Relaxed structures from a DFT study of N on O's site in amorphous In-Zn oxide (In:Zn = 2:1)

They can include metastable forms and reference structures, such as a clean host or a free molecule. Learned potentials proposed many of the starting structures, and made any amorphous part.

A periodic cell (In48NO95Zn24, charge -1), relaxed in HSE06:
168
Lattice="13.0532 0 0 0 13.0532 0 0 0 13.0532" pbc="T T T"
O 9.859 8.908 0.201
Zn 4.549 4.563 0.324
O 0.16 7.786 0.311
O 6.675 3.721 0.428
Zn 10.231 10.829 0.445
In 0.873 12.341 0.364
O 5.202 6.362 0.519
O 4.755 11.434 0.502
O 5.284 0.984 0.66
Zn 6.572 10.6 0.696
In 11.024 0.734 0.845
O 9.185 12.645 0.77
Zn 3.435 7.215 0.912
O 11.946 11.803 0.857
O 12.584 4.9 1.024
O 2.633 5.463 1.039
In 7.41 5.541 1.015
O 2.508 0.554 1.114
O 13.035 1.392 1.164
O 9.413 4.724 1.193
O 3.319 9.019 1.463
O 7.912 7.492 1.626
O 3.999 3.194 1.708
Zn 5.907 2.515 1.779
In 4.229 12.83 1.992
Zn 7.969 0.02 2.163
In 0.033 6.921 2.151
In 12.329 3.223 2.285
Zn 9.693 8.419 2.259
N 10.576 2.056 2.37
Zn 8.916 3.016 2.377
O 7.06 11.215 2.403
O 1.2 11.551 2.366
O 10.258 10.354 2.537
O 11.076 7.14 2.631
In 1.028 0.721 2.843
O 7.379 1.79 2.792
In 12.263 10.822 2.836
In 2.665 4.341 2.919
Zn 10.223 5.475 2.866
O 6.475 5.466 3.029
O 0.443 8.914 3.009
In 2.453 9.961 3.043
In 6.7 7.538 3.328
O 1.08 2.933 3.406
O 1.283 5.888 3.464
O 3.981 11.504 3.519
O 11.655 4.476 3.822
O 12.306 12.928 3.784
O 8.994 4.312 3.903
O 8.418 8.747 3.895
Zn 5.658 10.573 3.871
In 8.736 10.832 3.939
O 8.968 12.905 3.944
Zn 10.623 0.972 4.027
O 2.485 0.829 4.216
O 5.29 8.7 4.293
O 5.301 0.908 4.543
In 7.299 0.678 4.939
O 3.492 3.986 4.911
In 7.29 4.839 4.886
O 2.309 9.555 5.049
O 12.119 10.308 4.968
O 6.901 11.454 5.027
In 0.034 5.273 5.058
In 0.431 8.712 5.125
Zn 10.281 3.7 5.267
Zn 4.823 2.611 5.4
O 7.042 6.847 5.394
Zn 12.821 12.156 5.446
In 3.718 12.794 5.423
In 1.798 2.351 5.472
O 10.129 1.823 5.75
O 6.659 3.117 5.948
In 8.632 8.176 5.869
O 0.51 6.962 6.08
O 9.229 10.347 6.088
In 5.315 7.942 6.301
O 1.216 4.143 6.408
O 11.596 4.617 6.439
O 1.473 12.16 6.368
O 3.482 1.628 6.621
O 8.791 4.893 6.627
O 10.445 7.785 6.619
O 0.162 1.687 6.662
O 4.422 11.355 6.661
In 11.187 10.017 6.838
O 7.901 0.102 6.931
In 3 5.08 6.852
In 7.396 10.983 6.935
In 2.403 10.315 7.015
O 4.837 6.029 7.129
O 11.555 12.27 7.051
O 7.084 8.837 7.225
O 0.341 9.418 7.346
In 10.006 0.591 7.418
O 3.862 8.809 7.534
In 10.415 5.894 7.606
In 12.568 3.318 7.748
In 7.78 3.545 7.73
In 0.405 0.056 7.948
Zn 0.631 7.412 8.013
O 2.202 6.242 8.438
O 8.84 2.043 8.646
O 3.571 3.81 8.61
In 3.578 1.76 8.71
In 4.66 11.622 8.718
O 5.252 0.599 8.85
Zn 5.171 5.071 8.848
O 10.923 9.801 8.848
O 2.646 11.427 8.836
O 11.994 6.774 8.866
O 6.769 11.321 8.892
In 7.344 0.469 8.999
O 10.91 4.203 8.965
Zn 7.548 7.95 8.952
O 9.041 6.692 9.154
O 1.694 1.133 9.313
O 11.814 1.438 9.305
O 6.595 3.957 9.334
In 3.523 7.774 9.269
O 0.621 3.867 9.437
Zn 13.021 9.825 9.375
O 9.32 12.635 9.359
O 0.032 11.762 9.55
O 1.628 8.633 9.664
O 5.776 8.193 9.848
Zn 9.541 10.763 9.808
In 10.577 8.026 9.908
In 2.458 4.781 10.16
O 8.522 9.169 10.247
In 10.216 2.696 10.293
In 12.247 5.282 10.336
O 4.235 6.019 10.314
In 1.976 12.352 10.548
In 11.586 12.741 10.62
In 6.601 10.026 10.692
In 0.383 2.28 10.841
O 4.7 10.982 10.804
Zn 8.859 5.653 10.855
O 12.232 8.78 10.997
O 7.056 1.075 11.079
O 8.724 3.782 11.223
O 3.553 0.579 11.298
O 1.032 5.912 11.287
In 6.705 3.204 11.399
O 10.269 11.41 11.534
O 11.8 3.581 11.583
O 10.726 6.323 11.57
In 1.143 8.022 11.571
O 0.327 0.35 11.65
O 4.627 3.419 11.743
In 5.485 7.152 11.689
O 10.413 1.129 11.8
In 8.721 12.922 11.806
O 1.884 3.302 11.922
O 3.338 8.091 11.907
In 5.372 12.814 11.912
O 7.517 6.462 11.994
O 7.148 11.595 12.038
O 1.831 10.981 12.154
O 6.343 9.035 12.578
In 3.624 10.022 12.606
Zn 11.431 8.006 12.675
In 3.378 2.047 12.846
Zn 8.147 8.182 12.79
Zn 10.854 4.719 12.964
Zn 1.135 4.847 12.982
